Relaxed point defects in SiCu2Li2SeTe3 (Cm)

Each is one defect in a periodic cell, named by the atoms that it adds and removes. Nearby atoms may have rearranged, and its site needn't be the most stable one. Unless it was free, the lattice is the bulk crystal's, which may come from another functional.

One interstitial H atom (Cu12HLi12Se6Si6Te18, charge +1), loosely relaxed in r2SCAN:
55
Lattice="-0.1291 8.4486 5.9434 -0.1291 -8.4486 5.9434 12.5453 4.2243 -0.1645" pbc="T T T"
Si 0.021 -0.017 0.036
Te 10.492 4.228 1.33
Se 1.889 -0.08 1.458
Cu 1.711 2.021 2.617
Cu 10.395 2.095 2.793
Cu 6.248 2.158 2.818
Li 8.201 4.263 2.807
Cu 10.389 6.368 2.783
Cu 2.012 -2.121 2.92
Cu 6.229 -2.083 2.9
Li 4.023 -0.009 2.851
H 2.925 2.783 3.559
Te 8.314 6.471 4.345
Te 4.136 -2.201 4.421
Te 8.34 -1.996 4.392
Te 8.341 2.069 4.375
Te 4.138 6.234 4.401
Te -0.045 -2.035 4.491
Te -0.033 2.026 4.484
Te 4.316 2.233 4.555
Li 12.077 -0.016 5.817
Li 12.144 8.454 5.827
Si 4.11 -4.235 5.937
Li 7.954 -4.197 5.894
Li 3.699 -0.056 5.945
Si 8.281 0.031 5.895
Li 7.985 4.281 5.882
Li 3.821 8.444 5.911
Si 8.298 8.478 5.899
Si -0.089 -0.019 6.02
Si 4.157 4.365 6.09
Te 1.966 -4.213 7.345
Te 6.135 0.065 7.281
Te 10.354 4.243 7.261
Te 6.178 8.46 7.327
Se 5.909 -4.194 7.415
Se 10.077 0.03 7.363
Te 2.002 4.203 7.385
Se 10.113 8.465 7.355
Se 1.729 -0.007 7.487
Se 5.985 4.28 7.467
Li 12.195 0.023 8.688
Cu 10.241 2.112 8.739
Cu 10.258 6.381 8.727
Li 12.248 8.455 8.703
Cu 6.076 -2.072 8.767
Li 3.878 0.009 8.814
Cu 6.097 2.161 8.8
Li 8.143 4.258 8.8
Cu 1.869 -2.103 8.851
Cu 1.901 2.079 8.874
Te 8.193 2.059 10.329
Te -0.189 -2.04 10.413
Te -0.175 2.021 10.421
Te 4.024 2.2 10.363

One interstitial H atom (Cu12HLi12Se6Si6Te18, charge -1), loosely relaxed in r2SCAN:
55
Lattice="-0.1291 8.4486 5.9434 -0.1291 -8.4486 5.9434 12.5453 4.2243 -0.1645" pbc="T T T"
Se 6.132 4.212 1.481
Te 10.595 4.214 1.486
Se 2.07 0.008 1.622
Cu 10.424 1.991 2.849
Li 8.255 4.223 2.781
Cu 10.421 6.441 2.839
Cu 2.095 -1.989 2.898
Li 4.042 0.006 2.927
Cu 2.092 1.998 2.912
Cu 6.251 2.156 2.876
Cu 6.229 6.283 2.883
Te 8.358 -1.98 4.375
Te 8.362 2.042 4.406
Te 8.358 6.411 4.4
Te 4.187 -2.229 4.467
Te 0.023 -2.045 4.502
Te 0.018 2.052 4.51
Te 4.189 2.244 4.466
Te 4.173 6.263 4.452
Te 0.052 6.378 4.475
Li 12.201 0.006 5.849
Li 8.092 -4.229 5.941
Li 3.874 0.003 5.939
Si 8.294 0.005 5.916
Li 8.033 4.231 5.921
Si 8.299 8.441 5.93
Li 12.212 8.459 5.852
Si 4.16 -4.225 5.988
Si -0.035 -0.002 5.986
Si 4.169 4.232 5.993
Li 3.793 8.45 6.023
Se 10.148 -0.033 7.319
Te 10.428 4.218 7.281
Te 6.217 8.458 7.345
Se 10.164 8.472 7.325
Te 2.057 -4.256 7.417
Se 1.816 0.006 7.429
Te 6.214 -0.003 7.369
Te 2.058 4.256 7.421
Se 6.009 4.25 7.447
Li 12.278 -0.008 8.68
Cu 10.331 1.984 8.706
Cu 10.343 6.449 8.706
Li 12.291 8.439 8.687
Cu 1.965 -2.057 8.772
Li 3.925 -0.001 8.849
Cu 1.956 2.06 8.789
Cu 6.093 2.166 8.813
Li 8.12 4.223 8.804
Cu 6.111 6.318 8.827
H 10.04 4.228 10.219
Te 8.23 1.981 10.316
Te -0.073 2.071 10.448
Te 4.045 2.187 10.395
Si 11.283 4.214 11.042
